Relaxed structures: Fm-3m BaO(100) on F-43m BeTe(100)

2 cells of BaO(100) on 2 of BeTe(100), with [010] along [001]; the film is strained by +2.3% and +2.3% in the plane and −1.2% along its normal. The learned potential PET-MAD placed the film on the substrate, for up to three pairs of terminations. DFT then relaxed up to 6 Å on each side of the interface, with the rest of the substrate held and the rest of the film rigid, and the same atoms of each slab alone.

The interface (14 Ba, 14 Be, 14 O and 14 Te atoms), relaxed in r2SCAN+rVV10:
56
Lattice="3.9915 3.9915 0 -3.9915 3.9915 0 0 0 50.4" pbc="T T F"
Te -1.991 3.789 7.038
Te 1.998 4.192 7.041
Be -1.915 5.987 7.284
Be 0.003 0.01 8.503
Be 0.004 3.984 8.506
Te 0.015 1.995 9.962
Te -0.015 5.99 9.952
Be -1.996 1.996 11.359
Be 1.996 1.996 11.359
Te -1.996 3.992 12.77
Te 1.996 3.992 12.77
Be 0 0 14.181
Be 0 3.991 14.181
Te 0 1.996 15.593
Te 0 5.987 15.593
Be -1.996 1.996 17.004
Be 1.996 1.996 17.004
Te -1.996 3.992 18.415
Te 1.996 3.992 18.415
Be 0 0.001 19.817
Be 0 3.996 19.822
Te 0.001 1.994 21.225
Te 0.001 5.996 21.233
Be -1.99 2.001 22.628
Be 1.992 2.001 22.627
Te -2.057 3.997 24.064
Te 2.058 3.997 24.064
Be 0.001 4.043 25.303
O 0 4.08 26.805
Ba -1.955 2.011 27.002
Ba 1.955 2.011 27.002
O 0 0.553 27.418
Ba 0 0.019 29.806
Ba 0 4.034 29.768
O -1.883 5.984 29.751
O 1.883 5.984 29.751
O 0 0.059 32.492
Ba -1.996 2.054 32.492
Ba 1.996 2.054 32.492
O 0 4.05 32.492
Ba 0 0.059 35.216
O -1.996 2.054 35.216
O 1.996 2.054 35.216
Ba 0 4.05 35.216
O 0 0.059 37.94
Ba -1.996 2.054 37.94
Ba 1.996 2.054 37.94
O 0 4.05 37.94
Ba 0.004 0.063 40.681
O -2.01 2.057 40.736
O 1.982 2.057 40.736
Ba 0.004 4.055 40.681
O -0.009 0.047 43.24
O -0.009 4.039 43.24
Ba -1.999 2.054 43.358
Ba 1.993 2.054 43.358

The strained slab of Fm-3m BaO(100) alone (14 Ba and 14 O atoms), relaxed in r2SCAN+rVV10:
28
Lattice="3.9915 3.9915 0 -3.9915 3.9915 0 0 0 30.24" pbc="T T F"
Ba -1.998 2.045 6.989
Ba 1.995 2.046 6.988
O -0.001 0.183 7.108
O 0.001 4.175 7.108
O -1.998 2.062 9.593
O 1.995 2.065 9.593
Ba -0.003 0.059 9.662
Ba 0 4.051 9.663
O -0.002 0.071 12.4
Ba -1.998 2.067 12.4
Ba 1.994 2.067 12.4
O -0.002 4.063 12.4
Ba -0.002 0.071 15.124
O -1.998 2.067 15.124
O 1.994 2.067 15.124
Ba -0.002 4.063 15.124
O -0.002 0.071 17.848
Ba -1.998 2.067 17.848
Ba 1.994 2.067 17.848
O -0.002 4.063 17.848
Ba 0.002 0.076 20.589
O -2.012 2.07 20.644
O 1.98 2.07 20.644
Ba 0.002 4.067 20.589
O -0.011 0.06 23.148
O -0.011 4.051 23.148
Ba -2 2.066 23.266
Ba 1.991 2.066 23.266

The interface (14 Ba, 14 Be, 14 O and 14 Te atoms), relaxed in r2SCAN+rVV10:
56
Lattice="3.9915 3.9915 0 -3.9915 3.9915 0 0 0 53.76" pbc="T T F"
Te -1.99 3.984 7.235
Be -3.439 3.992 8.994
Be -0.546 3.994 9
Te 0 1.996 10.246
Te 0.002 5.991 10.248
Be 1.996 2.022 11.67
Be 1.996 5.963 11.671
Te -1.996 3.992 13.073
Te 1.996 3.992 13.073
Be 0 0 14.485
Be 0 3.991 14.485
Te 0 1.996 15.896
Te 0 5.987 15.896
Be -1.996 1.996 17.307
Be 1.996 1.996 17.307
Te -1.996 3.992 18.718
Te 1.996 3.992 18.718
Be 0 0 20.129
Be 0 3.991 20.129
Te -0.003 5.987 21.52
Te 0.001 2 21.556
Be -1.956 5.995 22.947
Be 1.954 5.995 22.943
Te -1.996 4 24.372
Te 1.995 4.003 24.373
Be 0 0.707 25.547
Be -0.001 3.313 25.543
Te -0.003 2.018 27.459
Ba -2.004 4.029 29.964
Ba 1.994 4.031 29.964
O -0.004 2.031 30.148
O -0.001 6.057 30.144
O -2 4.038 32.609
O 1.99 4.037 32.608
Ba -0.005 2.038 32.699
Ba -0.005 6.03 32.674
O -0.006 2.046 35.416
Ba -2.001 4.041 35.416
Ba 1.99 4.041 35.416
O -0.006 6.037 35.416
Ba -0.006 2.046 38.14
O -2.001 4.041 38.14
O 1.99 4.041 38.14
Ba -0.006 6.037 38.14
O -0.006 2.046 40.865
Ba -2.001 4.041 40.865
Ba 1.99 4.041 40.865
O -0.006 6.037 40.865
Ba -0.002 2.05 43.605
Ba -0.002 6.042 43.605
O -2.015 4.044 43.66
O 1.976 4.044 43.66
O -0.015 2.034 46.164
O -0.015 6.026 46.164
Ba -2.004 4.04 46.282
Ba 1.987 4.04 46.282
